Relaxed structures: amorphous SiO2/HfO2 with an oxide layer of 75% Te and 25% Nb

Each slab has the added oxide between SiO2 below and HfO2 above. Learned potentials melted, quenched and relaxed it. DFT then relaxed only its middle, for up to 12 steps.

A slab (Hf24Nb2O113Si24Te6), relaxed in r2SCAN:
169
Lattice="10.5 0 0 0 10.5 0 0 0 30" pbc="T T F"
O 7.008 1.477 5.293
O 7.602 4.289 5.326
O 7.91 9.407 5.378
O 3.692 1.853 5.493
O 3.615 4.779 5.593
O 8.846 6.849 5.551
O 2.352 7.379 5.669
O 5.194 10.15 5.697
O 0.074 8.82 5.901
Si 6.789 10.482 5.937
O 2.514 9.981 5.995
Si 7.038 2.917 6.063
Si 9.007 8.393 6.104
Si 3.836 0.393 6.247
Si 3.943 3.288 6.247
Si 7.943 5.652 6.198
Si 2.973 6.073 6.416
Si 1.629 8.667 6.389
O 6.534 6.389 6.51
O 5.534 3.272 6.603
O 8.116 2.613 7.229
O 1.665 5.462 7.167
O 4.109 6.675 7.422
O 2.869 3.189 7.477
O 8.678 5.124 7.562
O 6.96 10.434 7.558
O 8.649 8.45 7.702
O 0.127 3.354 7.781
Si 5.672 6.67 7.842
O 3.984 0.674 7.852
Si 1.584 4.051 7.945
O 1.655 8.47 8.015
Si 9.042 3.619 8.076
O 6.181 8.06 8.537
Si 7.398 9.168 8.478
O 5.913 5.393 8.81
Si 4.123 0.27 9.463
O 1.739 4.414 9.501
Si 1.645 9.045 9.505
O 8.829 3.554 9.676
O 0.796 10.42 9.698
O 3.173 9.51 9.831
O 7.949 9.597 9.894
O 5.552 10.302 10.093
O 3.771 1.545 10.435
Si 5.342 5.247 10.359
O 5.362 3.633 10.511
O 1.02 7.96 10.519
O 3.81 5.673 10.751
O 9.661 1.449 10.949
Si 6.816 9.839 11.01
Si 0.071 0.168 11.129
Si 9.389 3.031 11.116
Nb 1.984 4.831 11.28
O 6.466 5.927 11.341
Si 4.41 2.701 11.399
O 0.237 3.775 11.6
O 8.969 6.963 11.569
O 9.825 9.358 11.636
Si 10.432 7.766 11.798
O 6.653 8.466 11.85
O 7.288 0.492 11.984
O 3.139 3.438 12.122
O 1.107 6.201 12.053
Si 7.415 7.023 12.062
O 8.093 3.043 12.159
O 1.172 0.535 12.327
O 5.455 2.187 12.564
Si 7.084 1.896 12.724
Te 2.721 0.519 13.398
O 0.098 7.987 13.414
O 7.343 6.757 13.684
O 2.782 9.204 13.793
O 7.282 1.61 14.296
O 10.404 2.83 14.561
O 3.52 5.977 14.832
Te 0.372 4.577 14.938
Te 4.611 8.605 14.912
O 1.796 1.105 14.953
Si 0.049 8.096 14.986
O 4.76 10.484 15.021
Te 10.357 0.86 15.115
O 4.343 3.082 15.144
Te 4.991 4.871 15.24
Si 7.53 7.25 15.227
O 1.113 7.028 15.548
O 9.052 7.68 15.51
Hf 5.745 1.731 15.558
O 6.497 8.482 15.55
O 0.346 9.521 15.694
O 6.955 3.392 16.218
O 7.149 6.034 16.231
O 1.707 4.457 16.267
O 9.595 4.77 16.307
Hf 2.491 6.276 16.709
O 3.856 8.163 16.682
O 10.296 1.379 16.885
O 4.441 5.138 17.04
Nb 7.964 4.5 17.261
O 5.52 1.305 17.411
O 0.974 7.062 18.174
O 8.634 3.07 18.555
Te 9.813 7.954 18.638
O 8.153 10.467 18.564
O 6.601 4.511 18.651
O 8.581 6.329 18.653
O 3.163 6.449 18.719
O 3.058 10.239 18.663
Hf 9.649 1.23 18.78
Hf 4.132 8.399 18.84
O 3.671 3.146 18.99
Hf 4.507 1.219 19.052
Hf 4.66 5.024 19.226
O 0.204 9.897 19.172
O 5.553 7.002 19.336
O 5.428 9.756 19.486
O 0.841 1.678 19.897
O 0.87 4.671 19.863
O 6.053 1.65 20.223
Hf 1.651 6.43 20.203
Hf 7.212 10.28 20.247
Hf 2.08 3.204 20.31
Hf 7.346 3.274 20.287
Hf 7.284 6.417 20.278
Hf 1.818 10.281 20.251
O 10.491 7.605 20.383
O 2.921 8.394 20.538
O 7.947 8.368 20.62
O 8.566 1.414 20.731
O 3.197 1.299 20.799
O 5.892 4.793 20.829
O 3.227 4.978 20.806
O 8.503 4.841 20.85
O 2.014 3.122 22.412
O 7.264 3.112 22.413
O 2.014 6.63 22.415
O 7.264 6.615 22.416
O 2.014 10.128 22.419
O 7.264 10.111 22.418
O 4.543 3.119 22.608
O 9.793 3.119 22.614
O 4.543 6.622 22.61
O 9.791 6.624 22.615
O 4.543 10.119 22.611
O 9.793 10.121 22.614
Hf 3.428 1.37 22.897
Hf 8.679 1.369 22.899
Hf 3.431 4.871 22.893
Hf 8.681 4.868 22.899
Hf 3.427 8.371 22.901
Hf 8.677 8.371 22.902
Hf 0.769 3.122 24
Hf 6.016 3.114 23.998
Hf 0.766 6.625 24.002
Hf 6.014 6.615 24.001
Hf 0.764 10.124 24.005
Hf 6.013 10.114 24.002
O 2.062 1.377 24.374
O 4.867 1.367 24.425
O 7.308 1.363 24.37
O 10.118 1.373 24.43
O 2.064 4.874 24.366
O 4.87 4.868 24.422
O 7.313 4.859 24.371
O 10.123 4.873 24.425
O 2.059 8.375 24.375
O 4.866 8.367 24.428
O 7.308 8.36 24.376
O 10.116 8.376 24.431

A slab (Hf24Nb2O113Si24Te6), relaxed in r2SCAN:
169
Lattice="10.5 0 0 0 10.5 0 0 0 30" pbc="T T F"
O 0.666 5.363 5.189
O 9.705 2.914 5.271
O 4.953 0.424 5.63
O 2.442 7.147 5.559
O 10.183 0.298 5.698
O 7.594 1.298 5.709
O 0.193 8.203 5.796
O 2.316 9.972 5.796
Si 9.18 1.547 6.048
Si 10.303 4.247 6.005
O 4.221 5.457 6.038
Si 0.956 6.766 6.013
O 5.508 2.968 6.165
Si 6.073 1.426 6.312
O 6.653 5.391 6.303
O 4.506 8.368 6.258
Si 0.749 9.684 6.261
Si 3.874 9.891 6.333
O 9.153 5.271 6.464
Si 3.725 6.947 6.495
Si 5.353 4.503 6.682
O 0.578 3.699 7.326
Si 7.882 5.614 7.308
O 9.308 1.839 7.646
O 0.909 6.389 7.612
O 6.154 0.969 7.878
O 0.769 9.697 7.895
O 3.804 10.355 7.897
O 7.91 7.113 7.959
O 3.369 6.848 8.091
O 5.13 4.514 8.303
Si 10.492 2.656 8.422
O 7.689 4.542 8.529
Si 4.909 0.551 8.847
O 1.204 1.643 8.8
Si 2.011 6.292 8.798
Si 0.815 0.112 9.229
Si 6.315 4.659 9.402
O 2.19 4.834 9.505
Si 7.699 7.138 9.562
O 4.346 1.831 9.655
O 9.908 3.408 9.717
O 9.821 0.22 9.911
O 7.543 8.667 9.925
O 6.422 6.187 10.002
O 1.55 7.28 10.01
O 5.467 10.106 10.045
O 9.012 6.571 10.315
O 1.807 10.129 10.407
O 6.191 3.534 10.521
Si 4.93 2.55 11.02
Si 6.657 9.528 10.952
Si 2.417 4.427 11.071
Si 10.071 3.416 11.32
Si 9.313 0.466 11.424
O 3.775 3.678 11.383
O 7.775 0.034 11.612
O 1.168 3.536 11.627
Si 1.607 7.132 11.62
O 9.493 2.019 11.902
O 2.482 5.81 11.94
Si 9.237 6.272 11.885
O 9.286 4.646 12.021
O 6.049 8.517 12.06
O 5.327 1.747 12.293
O 0.149 6.938 12.286
O 2.301 8.413 12.339
O 10.362 10.134 12.409
Te 1.79 10.233 12.398
O 8.075 6.923 12.784
Si 6.638 7.56 13.245
Te 6.065 4.34 13.575
O 5.685 6.259 13.557
O 1.482 9.833 14.434
O 6.749 8.525 14.52
O 7.674 4.439 14.623
O 4.903 3.919 14.91
Te 2.605 4.48 14.906
O 4.179 9.116 14.983
O 7.63 0.603 15.071
O 0.75 4.907 15.114
O 2.454 2.622 15.192
Nb 5.949 10.075 15.434
Te 9.288 1.323 15.515
O 2.127 7.128 15.497
O 4.926 1.135 15.829
Te 2.481 8.973 15.76
Si 7.962 4.325 16.235
O 10.109 7.926 16.171
Nb 0.37 6.395 16.404
O 8.574 2.792 16.47
O 9.175 5.334 16.662
Hf 3.663 2.252 16.837
O 2.972 4.498 16.799
O 9.79 0.322 16.984
O 6.631 4.579 17.078
O 6.237 9.604 17.099
O 2.396 0.909 17.462
O 1.114 6.342 18.214
O 4.348 3.424 18.64
O 4.623 0.891 18.75
O 1.227 3.486 18.776
O 4.457 6.028 18.78
O 7.835 0.79 18.852
Hf 2.705 4.919 18.887
O 4.385 8.84 18.883
O 7.984 8.776 18.862
O 0.978 9.221 18.853
Hf 9.529 10.088 18.87
O 8.002 3.562 19.047
Hf 6.129 4.893 19.016
O 7.935 6.002 18.993
Hf 2.854 10.19 19.003
Hf 6.2 10.099 19.144
Te 9.502 4.87 19.171
O 9.948 1.175 20.125
Hf 4.394 7.435 20.333
Hf 0.981 7.721 20.299
O 2.627 1.14 20.384
Hf 7.969 2.113 20.377
Hf 4.5 2.262 20.351
Hf 1.058 2.426 20.392
O 2.548 6.402 20.372
Hf 7.924 7.514 20.397
O 9.836 6.401 20.464
O 6.156 6.402 20.56
O 6.194 1.103 20.691
O 6.089 3.654 20.724
O 2.806 3.719 20.798
O 9.762 3.689 20.831
O 2.688 8.92 20.817
O 6.219 8.897 20.808
O 9.7 8.935 20.781
O 0.959 2.542 22.477
O 4.462 2.54 22.473
O 7.961 2.544 22.472
O 0.968 7.793 22.459
O 4.462 7.791 22.47
O 7.961 7.793 22.463
O 0.967 5.067 22.662
O 4.465 5.067 22.663
O 7.965 5.071 22.66
O 0.965 10.322 22.656
O 4.466 10.319 22.669
O 7.963 10.321 22.663
Hf 2.714 9.204 22.948
Hf 9.714 9.208 22.942
Hf 2.715 3.952 22.956
Hf 6.215 3.954 22.951
Hf 9.714 3.956 22.957
Hf 6.215 9.205 22.953
Hf 0.967 6.544 24.046
Hf 7.966 6.543 24.048
Hf 0.964 1.287 24.057
Hf 4.465 1.29 24.058
Hf 7.965 1.292 24.056
Hf 4.466 6.538 24.053
O 2.714 2.584 24.432
O 6.212 2.585 24.427
O 9.708 2.588 24.434
O 2.709 7.836 24.423
O 6.218 7.833 24.425
O 9.716 7.839 24.413
O 2.711 0.142 24.477
O 6.217 0.142 24.484
O 9.717 0.144 24.474
O 2.717 5.394 24.478
O 6.216 5.392 24.476
O 9.716 5.399 24.476

A slab (Hf24Nb2O113Si24Te6), relaxed in r2SCAN:
169
Lattice="10.5 0 0 0 10.5 0 0 0 30" pbc="T T F"
O 9.567 7.525 5.074
O 6.724 8.22 5.053
O 1.742 6.793 5.53
O 4.538 7.1 5.574
Si 8.147 7.855 5.842
Si 5.357 8.448 5.992
Si 0.199 6.823 6.053
O 7.968 3.675 6.223
O 10.166 5.298 6.302
Si 3.17 6.574 6.302
O 4.016 9.436 6.333
O 6.979 1.038 6.515
O 5.403 3.307 6.503
O 3.407 5.007 6.554
O 8.493 9.266 6.624
O 7.877 6.436 6.687
Si 6.842 2.643 6.851
Si 8.683 5.002 6.908
O 6.141 8.973 7.348
Si 7.304 10.127 7.336
Si 4.506 4.257 7.47
O 0.11 7.643 7.455
O 3.148 7.397 7.707
Si 3.329 9.028 7.782
O 1.824 9.548 8.031
O 5.345 5.358 8.383
O 6.963 2.756 8.461
O 3.683 3.305 8.481
O 8.854 4.557 8.482
Si 0.592 8.653 8.618
O 7.638 0.006 8.863
O 9.391 1.949 9.108
O 4.172 9.455 9.098
O 10.077 9.801 9.102
Si 8.372 3.232 9.296
Si 9.023 0.427 9.572
O 1.181 7.658 9.799
Si 2.94 3.729 9.86
O 1.892 5.001 9.853
Si 4.934 5.617 9.963
O 3.798 6.778 10.105
Si 2.208 6.539 10.401
O 4.861 1.133 10.633
O 2.412 2.394 10.598
Si 4.468 10.023 10.55
O 4.225 4.311 10.665
O 8.447 3.569 10.897
O 6.191 5.848 10.909
O 8.778 0.404 11.137
O 5.538 8.999 11.136
Si 3.446 1.448 11.445
O 8.12 8.143 11.355
O 3.082 10.331 11.448
O 9.573 5.83 11.52
O 2.083 6.716 12.006
Si 6.724 8.565 12.118
Si 8.871 4.515 12.208
Te 9.762 7.632 12.258
Si 6.186 5.71 12.553
Si 8.535 0.157 12.71
O 3.633 2.157 12.882
O 7.463 4.846 12.938
O 6.24 7.279 12.961
O 7.11 9.883 12.982
O 4.934 4.899 13.225
O 9.724 9.708 13.319
O 9.836 4.071 13.429
O 8.739 1.473 13.55
Si 2.387 6.676 13.605
O 9.005 7 13.833
Nb 3.563 3.777 13.923
O 2.207 5.094 13.971
O 3.796 7.207 14.15
O 1.282 7.611 14.308
O 1.062 2.541 14.587
Hf 10.289 0.86 14.786
Si 10.402 3.661 14.931
O 5.007 9.442 15.081
O 1.358 10.138 15.119
Te 4.78 0.778 15.495
O 4.051 3.319 15.529
O 6.437 7.17 15.499
Te 8.339 7.901 15.556
Si 1.348 8.622 15.613
O 9.364 2.643 15.76
Nb 4.728 7.664 15.813
O 0.203 4.743 16.072
O 9.284 0.198 16.335
O 6.441 1.107 16.316
O 8.577 6.247 16.301
O 10.455 8.205 16.386
O 4.053 5.962 16.603
O 2.682 8.367 16.552
O 3.778 0.527 17.012
Hf 8.176 1.623 17.175
O 5.243 8.434 17.605
O 8.085 8.487 17.605
Hf 9.395 5.117 17.689
O 7.862 3.606 17.858
Te 3.506 4.923 18.047
Hf 3.43 9.367 18.299
Te 0.9 2.349 18.457
Te 9.876 8.694 18.451
O 2.217 6.013 18.745
O 10.275 6.851 18.704
O 9.712 1.55 18.793
O 0.242 4.064 18.827
O 1.753 10.29 18.776
O 7.527 0.55 18.874
Hf 6.62 9.219 18.998
O 4.988 5.492 19.134
O 7.989 5.778 19.162
O 4.921 10.351 19.331
Hf 6.771 4.149 19.579
O 5.221 2.84 19.815
O 3.532 8.043 19.88
O 8.59 8.657 19.99
O 1.588 2.046 20.14
O 6.319 7.964 20.524
O 0.871 8.503 20.517
O 8.011 3.117 20.635
Hf 1.276 6.606 20.575
Hf 8.385 1.251 20.67
Hf 1.365 10.492 20.722
Hf 4.875 1.212 20.802
Hf 4.687 6.753 20.81
Hf 8.195 6.823 20.837
O 10.004 0.328 21.346
O 6.626 0.395 21.312
O 6.548 5.508 21.28
O 2.999 5.723 21.334
O 10.016 5.899 21.268
O 3.2 0.216 21.383
O 1.309 1.555 22.973
O 4.82 1.557 22.97
O 8.314 1.562 22.97
O 1.317 6.805 22.965
O 4.812 6.807 22.967
O 8.313 6.81 22.964
O 1.315 4.276 23.161
O 4.813 4.278 23.157
O 8.313 4.283 23.165
O 1.312 9.528 23.162
O 4.813 9.529 23.166
O 8.312 9.533 23.161
Hf 3.064 5.394 23.448
Hf 6.562 5.396 23.447
Hf 10.065 5.394 23.448
Hf 3.062 0.142 23.453
Hf 6.563 0.148 23.455
Hf 10.062 0.148 23.454
Hf 8.312 8.06 24.549
Hf 1.313 2.809 24.555
Hf 4.814 2.81 24.552
Hf 8.313 2.81 24.556
Hf 1.312 8.055 24.551
Hf 4.812 8.057 24.554
O 3.065 1.513 24.922
O 6.567 1.515 24.93
O 10.06 1.514 24.931
O 3.063 6.761 24.923
O 6.562 6.764 24.922
O 10.065 6.764 24.919
O 3.064 3.955 24.978
O 6.561 3.958 24.977
O 10.064 3.957 24.979
O 3.06 9.204 24.981
O 6.563 9.206 24.98
O 10.061 9.205 24.978

A slab (Hf24Nb2O113Si24Te6), relaxed in r2SCAN:
169
Lattice="10.5 0 0 0 10.5 0 0 0 30" pbc="T T F"
O 8.241 4.316 5.135
O 5.349 4.508 5.267
O 0.232 5.026 5.254
O 10.277 2.437 5.656
O 2.716 5.594 5.668
O 0.695 7.567 5.724
Si 9.689 3.949 5.84
Si 6.854 4.629 5.949
O 0.072 10.287 5.903
O 8.18 1.117 6.096
Si 1.188 6.043 6.072
O 2.595 9.152 6.083
Si 3.985 4.705 6.193
O 5.634 1.477 6.316
O 3.477 3.138 6.431
Si 0.996 9.025 6.391
Si 9.772 1.103 6.455
O 6.851 6.189 6.459
O 5.046 8.304 6.896
Si 7.044 1.832 7.011
Si 4.295 1.884 7.128
O 6.988 3.467 7.101
Si 3.743 9.258 7.232
O 3.729 0.395 7.446
O 4.532 5.652 7.443
Si 5.669 6.847 7.399
O 9.613 4.097 7.467
O 0.929 5.877 7.683
O 0.747 9.041 8.002
O 9.845 1.242 8.106
O 7.288 1.22 8.507
O 4.702 2.615 8.513
Si 10.188 5.199 8.506
O 3.22 8.6 8.626
O 8.946 6.193 8.79
O 6.398 7.083 8.824
Si 8.715 1.497 9.259
Si 1.794 9.082 9.263
Si 7.886 7.18 9.433
O 8.338 8.733 9.464
O 1.9 0.129 9.687
Si 4.892 1.959 10.015
O 8.442 2.907 10.03
O 0.175 4.891 10.023
O 0.943 2.561 10.087
O 5.186 0.362 10.159
O 9.017 0.458 10.461
Si 1.957 1.436 10.589
O 1.467 8.201 10.575
O 3.42 2.101 10.665
O 5.995 2.792 10.812
Si 8.383 9.531 10.882
O 7.698 6.849 10.972
Si 0.57 3.771 11.138
O 4.699 8.483 11.203
Si 7.484 3.092 11.377
Te 4.617 6.473 11.399
Si 5.372 9.907 11.482
O 6.983 9.722 11.659
O 7.46 4.561 12.013
O 9.36 8.867 11.97
O 1.543 1.121 12.124
O 9.891 3.258 12.107
O 1.791 4.227 12.1
O 4.362 4.661 12.136
Si 1.872 7.999 12.162
O 3.003 6.831 12.291
Si 7.427 6.107 12.359
O 7.725 2.07 12.635
O 4.739 0.118 12.812
O 5.942 6.624 12.815
O 2.353 9.327 12.9
Si 3.145 4.083 13.017
O 0.625 7.325 12.96
Te 9.512 1.588 13.196
Si 9.639 7.862 13.218
Nb 2.936 0.648 13.377
O 3.378 2.531 13.413
O 8.572 6.637 13.356
O 10.311 2.573 14.546
O 3.092 4.912 14.454
O 9.497 8.72 14.587
O 8.496 0.757 14.878
O 2.207 0.698 15.04
Te 7.836 9.538 15.168
Hf 1.092 2.245 16.05
Te 3.4 4.792 16.356
O 2.938 3.002 16.46
O 5.217 4.569 16.639
O 0.404 4.077 16.73
O 8.181 9.234 16.931
O 5.483 8.929 17.163
O 8.161 4.828 17.435
Te 4.24 10.289 17.384
O 5.394 1.228 17.536
O 0.393 1.29 17.489
Te 9.92 4.915 18.073
O 1.121 8.348 18.107
Hf 6.357 4.541 18.425
Hf 7.062 8.404 18.552
O 5.946 6.612 18.654
O 8.858 7.605 18.971
O 7.231 2.808 19.087
O 9.768 3.413 19.272
O 4.229 10.262 19.283
O 4.794 3.434 19.392
O 9.566 10.272 19.437
Hf 0.364 1.528 19.452
O 6.881 10.213 19.486
Nb 0.344 8.709 19.599
Hf 5.734 1.52 19.659
O 2.042 2.487 19.69
O 3.421 6.662 19.794
O 1.533 10.443 19.844
O 7.19 5.124 20.335
O 0.258 6.769 20.27
Hf 5.236 6.716 20.62
O 6.952 7.911 20.671
Hf 8.277 3.318 20.885
Hf 3.301 3.396 20.885
Hf 8.7 6.741 20.883
Hf 3.131 9.99 20.994
Hf 8.271 10.383 20.973
Hf 2.059 6.524 21.185
O 1.7 8.563 21.229
O 4.208 1.445 21.316
O 7.038 1.591 21.259
O 9.614 1.586 21.278
O 1.82 4.623 21.281
O 9.41 4.917 21.527
O 4.572 5.035 21.529
O 4.434 8.481 21.47
O 9.406 8.629 21.489
O 3.14 3.249 23.089
O 8.389 3.243 23.089
O 3.139 6.744 23.089
O 8.388 6.746 23.089
O 3.138 10.243 23.087
O 8.388 10.245 23.09
O 0.419 3.244 23.285
O 5.667 3.244 23.287
O 0.417 6.74 23.286
O 5.667 6.746 23.284
O 0.415 10.243 23.285
O 5.668 10.245 23.286
Hf 4.556 1.494 23.57
Hf 9.804 1.494 23.571
Hf 4.553 4.995 23.572
Hf 9.804 4.992 23.572
Hf 4.553 8.495 23.571
Hf 9.803 8.491 23.571
Hf 1.891 3.243 24.675
Hf 7.141 3.244 24.676
Hf 1.891 6.741 24.675
Hf 7.14 6.744 24.674
Hf 1.89 10.242 24.672
Hf 7.142 10.244 24.676
O 3.188 1.495 25.04
O 8.438 1.497 25.047
O 3.187 4.997 25.047
O 8.435 4.995 25.044
O 3.188 8.494 25.046
O 8.439 8.494 25.047
O 0.746 1.494 25.098
O 5.996 1.494 25.101
O 0.744 4.992 25.102
O 5.994 4.996 25.099
O 0.747 8.492 25.096
O 5.997 8.496 25.098

A slab (Hf24Nb2O113Si24Te6), relaxed in r2SCAN:
169
Lattice="10.5 0 0 0 10.5 0 0 0 30" pbc="T T F"
O 6.974 1.133 5.173
O 1.548 0.157 5.397
O 4.211 0.313 5.354
O 9.504 0.503 5.363
O 8.792 3.213 5.363
Si 8.408 1.641 5.762
O 10.424 8.464 5.891
Si 5.689 0.572 6.024
O 9.564 5.928 6.011
Si 2.854 0.858 6.069
O 3.076 2.492 6.144
Si 0.152 10.073 6.057
Si 8.686 4.574 6.308
O 7.142 5.053 6.29
O 6.045 9.573 6.518
Si 9.586 7.378 6.788
O 4.683 4.481 6.907
O 8.088 7.968 6.887
O 5.433 1.809 7.06
Si 4.251 2.934 7.206
O 8.391 1.663 7.396
Si 5.97 5.375 7.353
O 5.741 6.997 7.433
Si 6.633 8.383 7.431
O 2.651 0.529 7.68
O 0.504 2.255 7.735
O 0.215 10.229 7.692
O 9.149 4.119 7.802
Si 9.465 2.589 8.198
Si 1.196 0.878 8.313
O 10.138 7.206 8.322
O 3.826 2.789 8.746
O 6.43 4.784 8.789
O 6.766 9.087 8.873
O 9.077 2.504 9.748
O 1.332 5.417 9.674
Si 0.218 6.632 9.703
O 1.266 0.78 9.91
Si 4.135 2.716 10.312
O 5.775 2.795 10.454
Si 6.665 8.873 10.467
Te 7.038 4.189 10.573
O 9.378 6.225 10.581
O 0.963 7.762 10.644
O 5.727 7.575 10.674
O 3.894 1.271 10.998
O 3.1 3.79 10.993
Si 2.349 5.222 10.967
O 3.523 6.358 11.01
O 8.113 8.508 11.108
O 6.042 10.168 11.195
O 9.537 0.556 11.44
Si 0.66 0.914 11.412
Si 9.234 2.183 11.359
O 5.663 5.036 11.576
Si 4.998 6.519 11.631
O 0.329 2.513 11.72
Si 8.789 7.196 11.761
Si 4.859 0.42 12.001
O 8.009 2.914 12.053
Si 1.061 7.313 12.236
O 1.447 5.715 12.253
O 1.494 0.113 12.483
O 7.715 6.398 12.658
O 10.031 7.549 12.746
O 3.965 9.835 12.774
O 5.483 1.49 13.066
O 5.199 6.945 13.195
O 2.047 8.156 13.158
Si 2.476 9.714 13.411
Si 6.694 6.872 13.862
O 7.147 8.33 14.403
Te 5.929 1.804 14.862
O 2.366 10.123 14.925
O 6.751 5.705 15.009
O 8.626 0.465 15.127
Te 8.947 8.87 15.13
O 4.391 2.847 15.205
O 5.377 0.137 15.452
O 9.267 6.83 15.632
O 2.4 4.481 15.839
O 2.084 1.892 16.146
Si 3.16 3.091 16.32
Te 8.082 5.606 16.421
O 0.212 9.616 16.429
Te 2.186 6.275 16.452
Nb 1.764 0.094 16.783
O 8.2 9.171 16.838
Nb 8.89 0.576 17.012
O 3.19 8.908 17.015
Te 4.921 9.675 17.256
O 0.014 1.467 17.418
O 7.451 1.638 17.427
O 3.805 0.675 17.543
O 7.106 6.734 17.503
O 3.594 6.221 17.64
O 0.811 6.024 17.689
O 3.769 3.229 17.775
O 1.569 10.42 18.799
O 8.947 0.218 19.119
O 5.672 0.366 19.136
O 8.951 5.558 19.218
O 5.439 8.261 19.247
Hf 4.001 1.842 19.264
O 9.068 2.773 19.412
O 5.726 2.91 19.414
O 2.01 7.77 19.439
O 9.035 8.068 19.35
Hf 0.243 1.492 19.532
O 1.992 2.532 19.484
O 5.591 5.715 19.475
Hf 0.145 6.833 19.485
Hf 3.904 6.882 19.538
Hf 7.329 1.609 19.623
Hf 7.317 6.787 19.62
O 3.642 0.114 20.622
O 0.488 5.272 20.698
O 3.505 5.312 20.729
Hf 1.989 9.389 20.71
Hf 9.065 4.204 20.815
Hf 9.001 9.443 20.827
Hf 5.474 9.566 20.817
Hf 2.033 3.947 20.919
Hf 5.577 4.272 20.874
O 0.273 0.082 21.003
O 7.285 0.149 21.075
O 7.364 5.37 21.142
O 7.228 8.116 21.243
O 0.241 2.812 21.33
O 3.873 2.847 21.265
O 7.327 2.872 21.314
O 0.226 8.05 21.268
O 3.821 8.131 21.285
O 2.031 9.246 22.948
O 5.539 9.246 22.95
O 9.034 9.246 22.949
O 2.027 3.998 22.953
O 5.539 3.996 22.956
O 9.035 3.998 22.956
O 2.03 1.469 23.148
O 5.535 1.468 23.145
O 2.033 6.718 23.148
O 5.531 6.716 23.144
O 9.031 6.717 23.148
O 9.032 1.47 23.15
Hf 0.281 2.585 23.439
Hf 3.782 2.583 23.432
Hf 7.284 2.587 23.437
Hf 0.281 7.832 23.43
Hf 3.783 7.833 23.433
Hf 7.282 7.834 23.431
Hf 2.03 5.246 24.54
Hf 5.532 5.249 24.539
Hf 9.031 5.247 24.542
Hf 2.031 10.494 24.535
Hf 5.534 10.497 24.535
Hf 9.032 10.494 24.536
O 0.284 3.95 24.916
O 3.779 3.951 24.904
O 7.287 3.952 24.914
O 0.284 9.197 24.905
O 3.783 9.201 24.903
O 7.285 9.2 24.906
O 0.281 1.14 24.965
O 3.783 1.142 24.957
O 7.281 1.144 24.964
O 0.28 6.394 24.963
O 3.783 6.394 24.965
O 7.278 6.395 24.962
